Relaxed surfaces of Nb2N3 (P-4m2)

Miller indices refer to the conventional cell with roughly a = 3.0 Å, c = 5.8 Å. A slab's termination, or an adsorbate's site, needn't be the most stable one. Unless it was free, the lattice is the bulk crystal's, which may come from another functional.

A (001) slab with H added as an adsorbate (HN30Nb20), relaxed in RPBE with the first 25 atoms held:
51
Lattice="2.9971 5.9942 0 -5.9942 2.9971 0 0 0 24.8351" pbc="T T F"
N -4.496 2.997 6.115
N -1.499 2.997 6.115
N 1.499 2.997 6.115
N -1.499 5.994 6.115
N 1.499 5.994 6.115
Nb -2.997 1.499 6.737
Nb 0 1.499 6.737
Nb -2.997 4.496 6.737
Nb 0 4.496 6.737
Nb -2.997 7.493 6.737
N -1.499 1.499 8.243
N -4.496 4.496 8.243
N -1.499 4.496 8.243
N 1.499 4.496 8.243
N -1.499 7.493 8.243
Nb -4.496 2.997 9.744
Nb -1.499 2.997 9.744
Nb 1.499 2.997 9.744
Nb -1.499 5.994 9.744
Nb 1.499 5.994 9.744
N -2.997 1.499 10.331
N 0 1.499 10.331
N -2.997 4.496 10.331
N 0 4.496 10.331
N -2.997 7.493 10.331
N -4.496 2.991 12
N -1.504 2.987 11.999
N 1.498 2.996 11.986
N -1.494 6.003 11.999
N 1.498 5.998 12.001
Nb -0.012 1.494 12.601
Nb -3 4.504 12.571
Nb 0.001 4.485 12.571
Nb -2.987 7.495 12.601
Nb -0.001 7.491 12.595
N -1.523 1.489 14.125
N -4.489 4.5 14.069
N -1.5 4.493 14.059
N 1.489 4.486 14.069
N -1.478 7.496 14.125
Nb 1.496 2.993 15.549
Nb -4.534 3.05 15.557
Nb -1.459 3.036 15.552
Nb -1.543 5.948 15.553
Nb 1.532 5.934 15.558
N 0.031 1.489 16.216
N -2.981 4.472 16.186
N -0.021 4.512 16.186
N -3.033 7.496 16.216
N -0.003 7.49 16.353
H -0.003 7.492 17.383
